Relaxed surfaces of Pb3TiO6 (R3)

Miller indices refer to the conventional cell with roughly a = 5.8 Å, c = 14.1 Å. A slab's termination, or an adsorbate's site, needn't be the most stable one. Unless it was free, the lattice is the bulk crystal's, which may come from another functional.

A (10-14) slab (36 O, 18 Pb and 6 Ti atoms), relaxed in r2SCAN+rVV10 with the first 22 atoms held:
60
Lattice="5.7883 0 0 0 8.1649 0 0 0 31.8331" pbc="T T F"
O 4.508 1.517 12.966
O 1.416 5.481 13.108
O 3.251 3.891 14.223
O 2.624 7.777 14.303
Pb 2.894 1.823 14.481
Ti 2.894 5.918 14.499
Pb 0 3.946 14.598
Pb 0 8.081 14.674
O 1.121 1.883 15.633
O 4.444 5.961 15.577
O 1.614 5.579 15.845
O 4.311 1.377 15.988
O 0.357 7.953 17.103
O 5.519 3.673 17.182
Ti 0 1.814 17.378
Pb 0 5.884 17.36
Pb 2.894 8.007 17.477
Pb 2.894 3.978 17.553
O 1.55 1.858 18.456
O 4.015 5.944 18.512
O 4.508 1.475 18.725
O 1.416 5.439 18.867
O 1.231 4.985 7.851
O 3.093 7.3 8.224
Pb 2.76 1.826 8.303
O 3.723 3.97 8.412
Ti 2.722 5.652 8.752
Pb 5.379 7.943 8.814
Pb 5.693 3.991 9.137
O 0.991 2.208 9.627
O 4.768 5.938 9.804
O 4.145 1.356 10.037
O 1.863 5.738 10.369
O 0.335 8.087 11.126
O 5.487 3.724 11.339
Ti 5.735 1.782 11.592
Pb 0.032 6.01 11.683
Pb 2.855 8.051 11.656
Pb 2.905 3.986 11.835
O 1.49 1.862 12.601
O 4 6.008 12.704
O 3.231 3.842 19.935
O 2.586 7.729 19.942
Pb 2.837 1.776 20.293
Ti 2.898 5.901 20.313
Pb 5.71 3.912 20.365
Pb 5.711 8.032 20.427
O 0.942 1.893 21.196
O 4.403 6.011 21.379
O 1.61 5.523 21.617
O 4.16 1.187 21.786
O 5.432 3.662 22.771
O 0.416 7.999 22.808
Ti 0.301 1.785 23.113
Pb 0.14 5.88 23.05
Pb 3.296 0.173 23.684
O 1.889 1.965 23.869
Pb 3.699 3.696 24.318
O 4.779 1.697 24.465
O 4.945 5.698 24.764
